Relaxed structures: Cu(111) on TaN(10−11) (ε-TaN structure)

The metal film is strained to fit the substrate, and the learned potential PET-MAD placed it. DFT then relaxed the substrate's upper half and the film's two nearest planes, with the rest of the film rigid.

The substrate's slab alone (48 N and 48 Ta atoms), relaxed in r2SCAN+rVV10:
96
Lattice="-8.2105 4.6691 0 -7.3649 -9.3381 0 0 0 27.8623" pbc="T T F"
N -7.51 -7.619 5.5
N -9.774 -2.95 5.5
N -3.827 -2.95 5.5
N -6.091 1.719 5.5
Ta -9.395 -7.481 6.058
Ta -11.659 -2.812 6.058
Ta -5.713 -2.812 6.058
Ta -7.976 1.857 6.058
N -13.296 -4.224 6.328
N -7.35 -4.224 6.328
N -9.614 0.445 6.328
N -3.667 0.445 6.328
Ta -12.552 -6.09 6.385
Ta -6.605 -6.09 6.385
Ta -8.869 -1.421 6.385
Ta -2.923 -1.421 6.385
Ta -15.36 -4.6 6.712
Ta -9.414 -4.6 6.712
Ta -11.678 0.069 6.712
Ta -5.731 0.069 6.712
N -10.728 -6.317 7.314
N -12.992 -1.648 7.314
N -7.045 -1.648 7.314
N -9.309 3.021 7.314
N -8.814 -8.29 7.854
N -11.078 -3.621 7.854
N -5.132 -3.621 7.854
N -7.396 1.048 7.854
Ta -13.176 -3.505 8.383
Ta -7.23 -3.505 8.383
Ta -9.493 1.164 8.383
Ta -3.547 1.164 8.383
Ta -7.935 -6.717 8.793
N -14.778 -4.896 8.791
N -8.832 -4.896 8.791
Ta -10.199 -2.048 8.793
Ta -4.252 -2.048 8.793
N -11.096 -0.227 8.791
N -5.149 -0.227 8.791
Ta -6.516 2.621 8.793
Ta -10.907 -5.292 9.193
Ta -4.96 -5.292 9.193
Ta -7.224 -0.623 9.193
Ta -1.278 -0.623 9.193
N -6.16 -7.003 9.752
N -8.424 -2.333 9.752
N -2.477 -2.333 9.752
N -4.741 2.336 9.752
N -12.509 -4.315 10.275
N -6.563 -4.315 10.275
N -8.827 0.354 10.275
N -2.88 0.354 10.275
Ta -14.594 -4.198 10.835
Ta -8.648 -4.198 10.835
Ta -10.912 0.472 10.835
Ta -4.965 0.472 10.835
Ta -9.37 -7.414 11.234
N -10.245 -5.582 11.237
Ta -11.634 -2.745 11.234
Ta -5.687 -2.745 11.234
N -12.509 -0.912 11.237
N -6.562 -0.912 11.237
Ta -7.951 1.924 11.234
N -8.826 3.757 11.237
Ta -12.329 -5.978 11.644
Ta -6.382 -5.978 11.644
Ta -8.646 -1.309 11.644
Ta -2.7 -1.308 11.644
N -7.589 -7.697 12.174
N -9.854 -3.028 12.174
N -3.907 -3.028 12.174
N -6.171 1.641 12.174
N -13.9 -4.974 12.714
N -7.954 -4.974 12.714
N -10.218 -0.305 12.714
N -4.271 -0.305 12.714
Ta -10.115 -4.943 13.316
Ta -4.169 -4.943 13.316
Ta -6.433 -0.274 13.316
Ta -0.487 -0.274 13.316
Ta -12.95 -3.401 13.642
Ta -7.003 -3.401 13.642
Ta -9.267 1.268 13.642
Ta -3.321 1.268 13.642
N -11.689 -6.329 13.7
N -5.743 -6.329 13.7
N -8.007 -1.66 13.7
N -2.06 -1.66 13.7
Ta -7.865 -6.741 13.97
Ta -10.129 -2.072 13.97
Ta -4.183 -2.072 13.97
Ta -6.447 2.597 13.97
N -8.924 -8.306 14.527
N -11.188 -3.637 14.527
N -5.242 -3.637 14.527
N -7.506 1.032 14.527

The strained film alone (76 Cu atoms), relaxed in r2SCAN+rVV10:
76
Lattice="-8.2105 4.6691 0 -7.3649 -9.3381 0 0 0 27.8623" pbc="T T F"
Cu -7.764 -6.68 16.932
Cu -10.313 -5.943 16.932
Cu -12.861 -5.206 16.932
Cu -5.782 -4.96 16.932
Cu -15.409 -4.469 16.932
Cu -8.33 -4.223 16.932
Cu -10.878 -3.486 16.932
Cu -3.799 -3.24 16.932
Cu -13.427 -2.748 16.932
Cu -6.347 -2.503 16.932
Cu -8.896 -1.765 16.932
Cu -1.817 -1.52 16.932
Cu -11.444 -1.028 16.932
Cu -4.365 -0.783 16.932
Cu -6.913 -0.045 16.932
Cu -9.461 0.692 16.932
Cu -2.382 0.938 16.932
Cu -4.931 1.675 16.932
Cu -7.479 2.412 16.932
Cu -8.284 -8.096 18.92
Cu -10.832 -7.359 18.92
Cu -6.301 -6.376 18.92
Cu -8.85 -5.639 18.92
Cu -11.398 -4.902 18.92
Cu -4.319 -4.656 18.92
Cu -13.946 -4.164 18.92
Cu -6.867 -3.919 18.92
Cu -9.415 -3.181 18.92
Cu -2.336 -2.936 18.92
Cu -11.964 -2.444 18.92
Cu -4.885 -2.198 18.92
Cu -7.433 -1.461 18.92
Cu -9.981 -0.724 18.92
Cu -2.902 -0.478 18.92
Cu -5.45 0.259 18.92
Cu -7.998 0.996 18.92
Cu -6.016 2.716 18.92
Cu -8.564 3.454 18.92
Cu -6.82 -7.79 20.926
Cu -9.368 -7.052 20.926
Cu -11.917 -6.315 20.926
Cu -4.837 -6.069 20.926
Cu -7.386 -5.332 20.926
Cu -9.934 -4.595 20.926
Cu -12.482 -3.858 20.926
Cu -5.403 -3.612 20.926
Cu -7.951 -2.875 20.926
Cu -10.499 -2.138 20.926
Cu -3.42 -1.892 20.926
Cu -5.969 -1.155 20.926
Cu -8.517 -0.417 20.926
Cu -1.438 -0.172 20.926
Cu -11.065 0.32 20.926
Cu -3.986 0.566 20.926
Cu -6.534 1.303 20.926
Cu -9.082 2.04 20.926
Cu -7.1 3.76 20.926
Cu -7.292 -9.182 22.982
Cu -7.858 -6.725 22.982
Cu -10.406 -5.987 22.982
Cu -12.955 -5.25 22.982
Cu -5.875 -5.005 22.982
Cu -8.424 -4.267 22.982
Cu -10.972 -3.53 22.982
Cu -3.893 -3.284 22.982
Cu -13.52 -2.793 22.982
Cu -6.441 -2.547 22.982
Cu -8.989 -1.81 22.982
Cu -1.91 -1.564 22.982
Cu -11.538 -1.073 22.982
Cu -4.458 -0.827 22.982
Cu -7.007 -0.09 22.982
Cu -9.555 0.648 22.982
Cu -2.476 0.893 22.982
Cu -5.024 1.63 22.982
Cu -7.572 2.368 22.982
